Relaxed crystal structures

SrPbHfGeO6 (F-43m), relaxed in r2SCAN:
{"group": "F-43m", "cell": {"a": 7.923}, "sites": [["Sr", "4c", 0.25, 0.25, 0.25], ["Pb", "4d", 0.75, 0.75, 0.75], ["Hf", "4a", 0, 0, 0], ["Ge", "4b", 0.5, 0.5, 0.5], ["O", "24f", 0.2605, 0, 0]]}

TlSrHfSbO6 (F-43m), relaxed in r2SCAN:
{"group": "F-43m", "cell": {"a": 8.14}, "sites": [["Sr", "4c", 0.25, 0.25, 0.25], ["Tl", "4d", 0.75, 0.75, 0.75], ["Hf", "4a", 0, 0, 0], ["Sb", "4b", 0.5, 0.5, 0.5], ["O", "24f", 0.2556, 0, 0]]}
